Relaxed structures: P42/mnm RuO2(100) on P6/mmm NbB2(10-11)

2 cells of RuO2(100) on 2 of NbB2(10-11), with [001] along [1-210]; the film is strained by −0.4% and −4.5% in the plane and +3.3% along its normal. The learned potential PET-MAD placed the film on the substrate, for up to three pairs of terminations. DFT then relaxed up to 6 Å on each side of the interface, with the rest of the substrate held and the rest of the film rigid, and the same atoms of each slab alone.

The interface (24 B, 12 Nb, 24 O and 12 Ru atoms), relaxed in r2SCAN+rVV10:
72
Lattice="3.0982 0 0 0 8.5368 0 0 0 40.32" pbc="T T F"
B 0.002 1.913 7.273
B 1.551 6.182 7.273
Nb 1.551 0.122 7.663
B 1.55 2.544 7.68
Nb 0.002 4.39 7.663
B 0.001 6.812 7.68
B 1.55 3.641 9.302
B 0.001 7.91 9.302
Nb 0.001 1.806 9.666
Nb 1.55 6.074 9.666
B 0 4.215 9.995
B 1.549 8.483 9.995
B 1.549 1.079 11.392
B 0 5.347 11.392
Nb 1.55 3.492 11.74
Nb 0.001 7.761 11.74
B 0 1.624 12.09
B 1.549 5.892 12.09
B 0 2.748 13.482
B 1.549 7.016 13.482
Nb 1.549 0.904 13.811
Nb 0 5.18 13.819
B 1.549 3.311 14.168
B 0 7.577 14.194
B 0 0.169 15.588
B 1.549 4.447 15.551
Nb 0 2.619 15.875
Nb 1.549 6.844 15.944
B 0 5.03 16.233
B 1.549 0.698 16.309
B 1.549 1.789 17.696
B 0 6.077 17.741
Nb 1.549 4.3 17.87
Nb 3.098 8.462 18.131
B 0 2.357 18.283
B 1.549 6.554 18.464
O 0 3.413 19.281
O 0.001 0.364 20.025
Ru 1.55 7.634 20.41
Ru 1.549 3.061 20.778
O 0 6.603 21.171
O 0 2.399 21.709
O 1.549 4.565 21.91
O 1.549 0.122 22.154
Ru 0 5.424 22.752
Ru 0 0.991 22.992
O 1.549 6.261 23.668
O 1.549 1.871 23.853
O 0 4.112 24.242
O 0 8.282 24.384
Ru 1.549 3.254 25.166
Ru 1.549 7.449 25.222
O 0 2.39 26.111
O 0 6.658 26.111
O 1.548 0.259 26.577
O 1.548 4.528 26.577
Ru 3.096 1.052 27.5
Ru 3.096 5.32 27.5
O 1.548 1.892 28.374
O 1.548 6.161 28.374
O 0 4.026 28.939
O 0 8.295 28.939
Ru 1.549 3.169 29.819
Ru 1.549 7.437 29.819
O 3.098 2.299 30.677
O 3.098 6.567 30.677
O 1.549 0.149 31.292
O 1.549 4.418 31.292
Ru 3.097 1.113 32.138
Ru 3.097 5.381 32.138
O 1.545 1.713 33.048
O 1.545 5.981 33.048

The strained slab of P42/mnm RuO2(100) alone (24 O and 12 Ru atoms), relaxed in r2SCAN+rVV10:
36
Lattice="3.0982 0 0 0 8.5368 0 0 0 26.88" pbc="T T F"
O 3.098 3.865 6.71
O 0 8.133 6.71
Ru 1.549 3.319 7.649
Ru 1.549 7.587 7.649
O 0 2.351 8.504
O 0 6.619 8.504
O 1.549 0.232 9.121
O 1.549 4.501 9.121
Ru 0 1.105 9.97
Ru 0 5.374 9.97
O 1.549 1.98 10.841
O 1.549 6.249 10.841
O 0 4.115 11.416
O 0 8.384 11.416
Ru 1.549 3.269 12.293
Ru 1.549 7.537 12.293
O 0 2.439 13.204
O 0 6.708 13.204
O 1.548 0.309 13.67
O 1.548 4.577 13.67
Ru 3.097 1.102 14.593
Ru 3.097 5.37 14.593
O 1.548 1.942 15.467
O 1.548 6.21 15.467
O 0 4.076 16.033
O 0 8.344 16.033
Ru 1.549 3.218 16.913
Ru 1.549 7.487 16.913
O 3.098 2.348 17.771
O 3.098 6.617 17.771
O 1.549 0.199 18.386
O 1.549 4.467 18.386
Ru 3.097 1.163 19.231
Ru 3.097 5.431 19.231
O 1.546 1.762 20.141
O 1.546 6.031 20.141
